Relaxed structures from a DFT study of Rh(CO) adsorbed on Rh(111) precovered with 9.9 AlCl per nm²

They can include metastable forms and reference structures, such as a clean host or a free molecule. Learned potentials proposed many of the starting structures, and made any amorphous part.

A slab (Al10CCl10ORh65), relaxed in rev-vdW-DF2 with the first 32 atoms held:
87
Lattice="10.7803 0 0 -5.3901 9.336 0 0 0 25" pbc="T T F"
Rh 0 1.556 6
Rh 2.695 1.556 6
Rh 5.39 1.556 6
Rh 8.085 1.556 6
Rh -1.347 3.89 6
Rh 1.347 3.89 6
Rh 4.043 3.89 6
Rh 6.738 3.89 6
Rh -2.695 6.224 6
Rh 0 6.224 6
Rh 2.695 6.224 6
Rh 5.39 6.224 6
Rh -4.043 8.558 6
Rh -1.348 8.558 6
Rh 1.348 8.558 6
Rh 4.043 8.558 6
Rh 1.347 0.778 8.2
Rh 4.043 0.778 8.2
Rh 6.738 0.778 8.2
Rh 9.433 0.778 8.2
Rh 0 3.112 8.2
Rh 2.695 3.112 8.2
Rh 5.39 3.112 8.2
Rh 8.085 3.112 8.2
Rh -1.347 5.446 8.2
Rh 1.347 5.446 8.2
Rh 4.043 5.446 8.2
Rh 6.738 5.446 8.2
Rh -2.695 7.78 8.2
Rh 0 7.78 8.2
Rh 2.695 7.78 8.2
Rh 5.39 7.78 8.2
Rh 9.43 2.326 10.315
Rh 0.001 4.67 10.347
Rh 1.367 2.335 10.35
Rh 4.042 2.328 10.415
Rh 6.724 2.348 10.354
Rh 2.709 4.674 10.358
Rh 5.381 4.696 10.39
Rh 8.069 4.683 10.367
Rh -1.358 6.989 10.398
Rh 1.352 7.015 10.389
Rh 4.043 7.017 10.419
Rh 6.724 6.996 10.409
Rh -2.698 9.327 10.41
Rh -0.002 9.331 10.416
Rh 2.697 9.329 10.409
Rh 5.379 9.311 10.383
Rh 0.003 1.573 12.426
Rh 8.044 1.597 12.491
Rh -1.345 3.877 12.51
Rh 2.67 6.234 12.538
Rh 5.415 1.566 12.628
Rh 1.362 3.892 12.552
Rh 4.015 3.899 12.632
Rh 6.704 3.887 12.573
Rh 0.004 6.192 12.607
Rh -1.353 8.532 12.602
Rh -4.056 8.575 12.627
Rh -2.687 6.198 12.697
Rh 2.649 1.531 12.799
Rh 5.335 6.239 12.812
Rh 1.331 8.574 12.762
Rh 4.038 8.674 13.142
Al 0.077 4.411 14.547
Al 0.793 0.671 14.598
Al 4.16 0.788 14.564
Rh -1.231 2.148 14.633
Al 2.677 3.225 14.572
Al 8.145 4.25 14.565
Al 5.321 4.436 14.609
Al -3.942 7.145 14.558
Al 0.018 7.477 14.613
Al 7.66 0.533 14.702
Al 3.427 6.93 14.69
Cl -1.222 5.508 16.116
Cl 4.168 2.395 16.204
Cl 1.629 7.087 16.188
Cl -1.182 8.599 16.199
Cl 6.805 3.932 16.316
Cl 1.473 3.962 16.316
Cl 4.196 5.588 16.335
C -1.228 2.311 16.49
Cl 1.387 0.786 16.663
Cl 6.995 0.762 16.742
Cl -3.941 7.086 16.683
O -1.212 2.48 17.632

A slab (Al10CCl10ORh65), relaxed in rev-vdW-DF2 with the first 32 atoms held:
87
Lattice="10.7803 0 0 -5.3901 9.336 0 0 0 25" pbc="T T F"
Rh 0 1.556 6
Rh 2.695 1.556 6
Rh 5.39 1.556 6
Rh 8.085 1.556 6
Rh -1.347 3.89 6
Rh 1.347 3.89 6
Rh 4.043 3.89 6
Rh 6.738 3.89 6
Rh -2.695 6.224 6
Rh 0 6.224 6
Rh 2.695 6.224 6
Rh 5.39 6.224 6
Rh -4.043 8.558 6
Rh -1.348 8.558 6
Rh 1.348 8.558 6
Rh 4.043 8.558 6
Rh 1.347 0.778 8.2
Rh 4.043 0.778 8.2
Rh 6.738 0.778 8.2
Rh 9.433 0.778 8.2
Rh 0 3.112 8.2
Rh 2.695 3.112 8.2
Rh 5.39 3.112 8.2
Rh 8.085 3.112 8.2
Rh -1.347 5.446 8.2
Rh 1.347 5.446 8.2
Rh 4.043 5.446 8.2
Rh 6.738 5.446 8.2
Rh -2.695 7.78 8.2
Rh 0 7.78 8.2
Rh 2.695 7.78 8.2
Rh 5.39 7.78 8.2
Rh 2.696 0.012 10.407
Rh 5.372 0.005 10.392
Rh 1.354 2.322 10.385
Rh 4.038 2.333 10.413
Rh 6.735 2.332 10.36
Rh 9.437 2.324 10.35
Rh -0.007 4.676 10.366
Rh 2.695 4.664 10.367
Rh 5.382 4.688 10.382
Rh 8.088 4.653 10.378
Rh -1.353 7.01 10.389
Rh 1.355 7.018 10.37
Rh 4.035 7.008 10.411
Rh 6.734 6.992 10.374
Rh 2.694 9.331 10.391
Rh 5.382 9.322 10.372
Rh -0.014 1.6 12.531
Rh -2.691 6.182 12.535
Rh -4.027 8.548 12.541
Rh 5.398 1.566 12.567
Rh 8.072 1.606 12.552
Rh -1.346 3.892 12.629
Rh 1.334 3.897 12.572
Rh 4.036 3.917 12.626
Rh 6.721 3.882 12.599
Rh 2.649 6.209 12.559
Rh 0.004 6.251 12.587
Rh 1.302 8.57 12.623
Rh 5.409 6.231 12.714
Rh -1.37 8.544 12.824
Rh 4.024 8.588 12.796
Rh 2.655 1.57 12.854
Al 0.278 0.117 14.43
Al 7.862 0.198 14.51
Al 3.772 6.922 14.537
Al -2.978 7.512 14.489
Al 4.233 1.004 14.6
Al 7.933 3.123 14.585
Al 2.639 3.364 14.558
Al 5.503 4.631 14.612
Al 0.145 4.855 14.554
Al 0.109 7.718 14.644
Rh -0.54 2.605 14.98
Cl 4.512 2.903 16.105
Cl 2.11 7.727 16.127
Cl 7.253 4.605 16.164
Cl -0.719 6.198 16.192
Cl 7.42 1.488 16.287
Cl 1.853 4.43 16.348
Cl 4.625 6.079 16.39
Cl -0.066 0.642 16.524
Cl -0.658 9.237 16.458
Cl -3.427 7.748 16.566
C -0.879 3.281 16.69
O -1.028 3.515 17.81

A slab (Al10CCl10ORh65), relaxed in rev-vdW-DF2 with the first 32 atoms held:
87
Lattice="10.7803 0 0 -5.3901 9.336 0 0 0 25" pbc="T T F"
Rh 0 1.556 6
Rh 2.695 1.556 6
Rh 5.39 1.556 6
Rh 8.085 1.556 6
Rh -1.347 3.89 6
Rh 1.347 3.89 6
Rh 4.043 3.89 6
Rh 6.738 3.89 6
Rh -2.695 6.224 6
Rh 0 6.224 6
Rh 2.695 6.224 6
Rh 5.39 6.224 6
Rh -4.043 8.558 6
Rh -1.348 8.558 6
Rh 1.348 8.558 6
Rh 4.043 8.558 6
Rh 1.347 0.778 8.2
Rh 4.043 0.778 8.2
Rh 6.738 0.778 8.2
Rh 9.433 0.778 8.2
Rh 0 3.112 8.2
Rh 2.695 3.112 8.2
Rh 5.39 3.112 8.2
Rh 8.085 3.112 8.2
Rh -1.347 5.446 8.2
Rh 1.347 5.446 8.2
Rh 4.043 5.446 8.2
Rh 6.738 5.446 8.2
Rh -2.695 7.78 8.2
Rh 0 7.78 8.2
Rh 2.695 7.78 8.2
Rh 5.39 7.78 8.2
Rh 2.685 0.016 10.394
Rh 5.39 0.008 10.406
Rh 8.069 0 10.382
Rh -1.338 2.317 10.358
Rh 1.359 2.325 10.389
Rh 4.049 2.326 10.404
Rh 6.735 2.337 10.386
Rh -0.01 4.658 10.366
Rh 2.692 4.671 10.368
Rh 5.379 4.674 10.397
Rh 8.068 4.671 10.388
Rh -1.346 7.016 10.356
Rh 1.343 7.014 10.357
Rh 4.043 6.998 10.379
Rh 6.73 7.006 10.399
Rh 5.384 9.325 10.373
Rh 2.659 6.25 12.547
Rh 0.003 1.544 12.55
Rh 5.462 1.544 12.619
Rh 8.12 1.58 12.644
Rh -1.395 3.889 12.551
Rh 1.341 3.912 12.579
Rh 4.026 3.916 12.599
Rh -2.671 6.238 12.553
Rh -0.004 6.226 12.565
Rh -1.373 8.543 12.578
Rh -4.079 8.568 12.638
Rh 4.02 8.557 12.588
Rh 6.72 3.911 12.664
Rh 1.325 8.532 12.694
Rh 2.723 1.549 12.815
Rh 5.357 6.224 12.796
Al 8.027 0.024 14.549
Al 4.33 2.421 14.501
Al -0.15 4.756 14.515
Al 6.964 5.591 14.532
Al -0.12 7.736 14.524
Al 1.38 2.412 14.627
Al 3.516 5.269 14.554
Al 5.243 7.886 14.603
Al -2.725 9.13 14.624
Al 7.255 2.73 14.718
Rh -1.045 2.444 14.814
Cl 1.796 4.41 15.994
Cl 9.785 0.043 16.114
Cl -3.701 7.466 16.124
Cl -0.964 9.142 16.139
Cl -0.68 6.168 16.223
Cl 7.027 1.124 16.4
Cl 7.158 4.426 16.416
Cl 4.105 6.394 16.372
Cl 1.768 1.211 16.495
C -1.019 2.991 16.594
Cl 4.443 3.008 16.569
O -0.926 3.218 17.724

A slab (Al10CCl10ORh65), relaxed in rev-vdW-DF2 with the first 32 atoms held:
87
Lattice="10.7803 0 0 -5.3901 9.336 0 0 0 25" pbc="T T F"
Rh 0 1.556 6
Rh 2.695 1.556 6
Rh 5.39 1.556 6
Rh 8.085 1.556 6
Rh -1.347 3.89 6
Rh 1.347 3.89 6
Rh 4.043 3.89 6
Rh 6.738 3.89 6
Rh -2.695 6.224 6
Rh 0 6.224 6
Rh 2.695 6.224 6
Rh 5.39 6.224 6
Rh -4.043 8.558 6
Rh -1.348 8.558 6
Rh 1.348 8.558 6
Rh 4.043 8.558 6
Rh 1.347 0.778 8.2
Rh 4.043 0.778 8.2
Rh 6.738 0.778 8.2
Rh 9.433 0.778 8.2
Rh 0 3.112 8.2
Rh 2.695 3.112 8.2
Rh 5.39 3.112 8.2
Rh 8.085 3.112 8.2
Rh -1.347 5.446 8.2
Rh 1.347 5.446 8.2
Rh 4.043 5.446 8.2
Rh 6.738 5.446 8.2
Rh -2.695 7.78 8.2
Rh 0 7.78 8.2
Rh 2.695 7.78 8.2
Rh 5.39 7.78 8.2
Rh -1.343 2.347 10.33
Rh 6.725 2.335 10.349
Rh 2.688 4.659 10.347
Rh 5.388 4.675 10.306
Rh 1.36 2.338 10.376
Rh 4.037 2.312 10.395
Rh -2.694 4.697 10.398
Rh -0.004 4.694 10.402
Rh -4.044 7.005 10.4
Rh -1.352 6.989 10.439
Rh 1.348 7.004 10.403
Rh 4.036 7.037 10.365
Rh -2.694 9.324 10.414
Rh -0.005 9.321 10.406
Rh 2.702 9.327 10.397
Rh 5.385 9.32 10.39
Rh -0.026 1.573 12.464
Rh 8.086 1.612 12.47
Rh 4.063 3.894 12.523
Rh 6.655 3.886 12.49
Rh 2.761 6.196 12.525
Rh 5.31 6.2 12.495
Rh -1.364 3.897 12.588
Rh 1.367 3.891 12.591
Rh -1.361 8.547 12.611
Rh -4.09 8.571 12.636
Rh 1.374 8.594 12.632
Rh 5.43 1.544 12.691
Rh 2.648 1.533 12.845
Rh -2.809 6.191 12.939
Rh 0.078 6.223 12.883
Rh 4.04 8.636 13.829
Al 6.125 7.082 14.527
Al 1.934 7.158 14.512
Al 0.856 0.748 14.6
Al 4.159 0.776 14.629
Al 7.263 0.794 14.582
Al 2.886 3.356 14.552
Al 7.813 4.075 14.599
Rh 9.458 2.108 14.725
Al 0.003 4.309 14.655
Al -1.357 7.035 14.663
Cl 4.24 2.482 16.154
Cl 1.592 3.973 16.287
Cl -1.316 8.576 16.302
Al 4.001 8.595 16.319
Cl -1.055 5.566 16.392
Cl 6.85 4.129 16.494
C -1.232 2.461 16.559
Cl 1.368 0.672 16.692
Cl 6.8 0.734 16.684
Cl 5.652 6.899 16.671
Cl 2.238 6.954 16.684
O -1.155 2.757 17.671
Cl 4.029 9.091 18.398

A slab (Al10CCl10ORh65), relaxed in rev-vdW-DF2 with the first 32 atoms held:
87
Lattice="10.7803 0 0 -5.3901 9.336 0 0 0 25" pbc="T T F"
Rh 0 1.556 6
Rh 2.695 1.556 6
Rh 5.39 1.556 6
Rh 8.085 1.556 6
Rh -1.347 3.89 6
Rh 1.347 3.89 6
Rh 4.043 3.89 6
Rh 6.738 3.89 6
Rh -2.695 6.224 6
Rh 0 6.224 6
Rh 2.695 6.224 6
Rh 5.39 6.224 6
Rh -4.043 8.558 6
Rh -1.348 8.558 6
Rh 1.348 8.558 6
Rh 4.043 8.558 6
Rh 1.347 0.778 8.2
Rh 4.043 0.778 8.2
Rh 6.738 0.778 8.2
Rh 9.433 0.778 8.2
Rh 0 3.112 8.2
Rh 2.695 3.112 8.2
Rh 5.39 3.112 8.2
Rh 8.085 3.112 8.2
Rh -1.347 5.446 8.2
Rh 1.347 5.446 8.2
Rh 4.043 5.446 8.2
Rh 6.738 5.446 8.2
Rh -2.695 7.78 8.2
Rh 0 7.78 8.2
Rh 2.695 7.78 8.2
Rh 5.39 7.78 8.2
Rh 9.431 2.316 10.336
Rh 2.684 0.003 10.404
Rh 1.354 2.34 10.379
Rh 4.027 2.337 10.39
Rh 6.71 2.333 10.366
Rh -2.689 4.68 10.368
Rh 0.006 4.678 10.378
Rh 2.7 4.683 10.377
Rh 5.38 4.673 10.364
Rh -4.026 7.012 10.401
Rh -1.345 6.998 10.41
Rh 1.336 6.999 10.4
Rh 4.041 7.011 10.375
Rh 0.004 9.328 10.389
Rh 2.694 9.314 10.377
Rh 5.393 9.322 10.384
Rh -0.008 1.581 12.518
Rh 8.027 1.563 12.49
Rh -1.348 3.87 12.478
Rh 5.343 1.573 12.621
Rh 1.37 3.94 12.621
Rh 4.036 3.892 12.555
Rh 6.716 3.92 12.571
Rh 2.693 6.234 12.611
Rh 5.402 6.207 12.572
Rh -1.345 8.558 12.583
Rh 2.693 1.613 12.73
Rh -2.673 6.2 12.725
Rh -4.059 8.551 12.685
Rh 1.313 8.555 12.655
Rh 4.025 8.556 12.698
Rh -0.008 6.193 12.889
Al 4.18 6.868 14.542
Al -2.621 9.308 14.517
Al 7.94 0.114 14.582
Al 10.677 0.152 14.592
Al 6.689 2.542 14.563
Al 1.111 2.591 14.588
Al -1.346 4.974 14.631
Al 6.644 5.512 14.588
Al -0.046 7.929 14.635
Rh 9.296 2.296 14.668
Al 1.693 5.391 14.707
Cl 3.688 5.234 15.97
Cl 6.368 0.832 16.157
Cl 6.349 7.011 16.18
Cl 6.317 3.894 16.293
Cl -1.558 8.529 16.298
Cl 1.291 0.777 16.359
Cl 1.104 6.964 16.355
Cl 3.744 8.481 16.365
C 9.219 2.309 16.52
Cl 1.185 3.826 16.468
Cl -1.675 5.398 16.716
O 9.174 2.232 17.673

A slab (Al10Cl10Rh64), relaxed in rev-vdW-DF2 with the first 32 atoms held:
84
Lattice="10.7803 0 0 -5.3901 9.336 0 0 0 25" pbc="T T F"
Rh 0 1.556 6
Rh 2.695 1.556 6
Rh 5.39 1.556 6
Rh 8.085 1.556 6
Rh -1.347 3.89 6
Rh 1.347 3.89 6
Rh 4.043 3.89 6
Rh 6.738 3.89 6
Rh -2.695 6.224 6
Rh 0 6.224 6
Rh 2.695 6.224 6
Rh 5.39 6.224 6
Rh -4.043 8.558 6
Rh -1.348 8.558 6
Rh 1.348 8.558 6
Rh 4.043 8.558 6
Rh 1.347 0.778 8.2
Rh 4.043 0.778 8.2
Rh 6.738 0.778 8.2
Rh 9.433 0.778 8.2
Rh 0 3.112 8.2
Rh 2.695 3.112 8.2
Rh 5.39 3.112 8.2
Rh 8.085 3.112 8.2
Rh -1.347 5.446 8.2
Rh 1.347 5.446 8.2
Rh 4.043 5.446 8.2
Rh 6.738 5.446 8.2
Rh -2.695 7.78 8.2
Rh 0 7.78 8.2
Rh 2.695 7.78 8.2
Rh 5.39 7.78 8.2
Rh 2.683 4.647 10.342
Rh 5.382 4.663 10.309
Rh 4.032 7.039 10.341
Rh 8.097 0.001 10.39
Rh -1.349 2.342 10.369
Rh 1.342 2.325 10.402
Rh 4.026 2.306 10.396
Rh 6.731 2.341 10.368
Rh -2.69 4.692 10.396
Rh 0.002 4.698 10.391
Rh -4.043 7.003 10.373
Rh -1.348 6.997 10.436
Rh 1.349 7.008 10.39
Rh -2.692 9.325 10.415
Rh 0.008 9.332 10.384
Rh 5.377 9.332 10.402
Rh 5.307 6.183 12.446
Rh -0.051 1.57 12.549
Rh 4.043 3.885 12.543
Rh 6.649 3.911 12.526
Rh 2.765 6.19 12.474
Rh 5.402 1.562 12.62
Rh 8.069 1.632 12.576
Rh -1.326 3.909 12.588
Rh 1.371 3.889 12.596
Rh -4.07 8.536 12.59
Rh -1.319 8.578 12.62
Rh 1.413 8.609 12.591
Rh -2.769 6.203 12.777
Rh 2.644 1.5 12.918
Rh 0.079 6.277 12.873
Rh 4.148 8.387 13.847
Al 7.987 3.4 14.404
Al 0.804 0.576 14.544
Al 6.256 6.889 14.462
Al 1.913 7.086 14.486
Al 2.784 3.273 14.578
Al -0.037 4.495 14.561
Al -1.491 7.09 14.613
Al 7.795 0.548 14.661
Al 4.324 0.738 14.677
Cl 4.307 2.631 16.172
Cl 1.162 3.501 16.232
Cl -2.105 8.621 16.244
Cl 0.829 9.293 16.168
Al 4.242 8.124 16.303
Cl 8.136 2.532 16.401
Cl -1.211 5.58 16.351
Cl 2.492 6.274 16.456
Cl 0.508 0.565 16.738
Cl 5.922 6.439 16.656
Cl 3.491 8.662 18.252
